Relaxed point defects in LaGaTe2 (R-3m)

Each is one defect in a periodic cell, named by the atoms that it adds and removes. Nearby atoms may have rearranged, and its site needn't be the most stable one. Unless it was free, the lattice is the bulk crystal's, which may come from another functional.

One Ga vacancy (Ga15La16Te32), relaxed in r2SCAN:
63
Lattice="9.1801 -5.3001 -7.6201 0 10.6003 -7.6201 18.3602 10.6003 -7.6201" pbc="T T T"
Te 22.976 7.971 -17.154
Te 20.707 11.991 -17.163
La 16.083 9.322 -15.359
La 20.64 9.321 -15.36
La 18.362 13.269 -15.359
La 22.944 5.336 -15.264
Te 18.362 10.637 -13.455
Te 18.361 2.744 -13.37
Te 11.476 6.664 -13.401
Te 16.06 6.702 -13.422
Te 20.664 6.702 -13.422
Te 25.247 6.664 -13.401
Te 13.803 10.61 -13.421
Te 22.919 10.61 -13.422
Te 16.106 14.599 -13.421
Te 20.618 14.598 -13.421
Te 18.362 18.586 -13.402
Ga 9.182 0.039 -11.454
Ga 16.085 3.982 -11.459
Ga 20.639 3.98 -11.458
Ga 13.771 7.989 -11.455
Ga 18.362 7.993 -11.514
Ga 16.071 11.959 -11.515
Ga 20.651 11.959 -11.52
Ga 13.733 15.937 -11.462
Ga 6.896 4.014 -11.391
Ga 11.469 4.014 -11.391
Ga 9.183 7.983 -11.41
Ga 11.46 11.99 -11.449
Te 9.181 -2.611 -9.512
Te 13.749 -2.629 -9.534
Te 6.928 1.378 -9.489
Te 11.436 1.378 -9.488
Te 16.016 1.391 -9.542
Te 9.182 5.333 -9.456
Te 4.623 5.363 -9.491
Te 13.74 5.363 -9.491
Te 18.362 5.366 -9.534
Te 2.298 9.31 -9.511
Te 6.877 9.272 -9.491
Te 11.486 9.272 -9.491
Te 16.065 9.311 -9.511
Te 9.181 13.229 -9.544
La 6.882 -1.281 -7.647
La 11.481 -1.281 -7.648
La 4.592 2.687 -7.646
La 13.772 2.688 -7.645
La 2.301 6.655 -7.646
La 6.903 6.652 -7.554
La 11.46 6.652 -7.554
La 16.062 6.655 -7.646
La 4.599 10.637 -7.645
La 9.181 10.636 -7.646
La 9.182 2.706 -7.548
Te 9.182 0.003 -5.757
Te 4.568 8.001 -5.758
Te 13.796 8 -5.757
Te 6.835 3.985 -5.747
Te 11.528 3.985 -5.747
Ga 4.591 -2.613 -3.836
Ga 6.905 1.389 -3.825
Ga 4.633 5.338 -3.839
La 0.002 0.037 -0.027
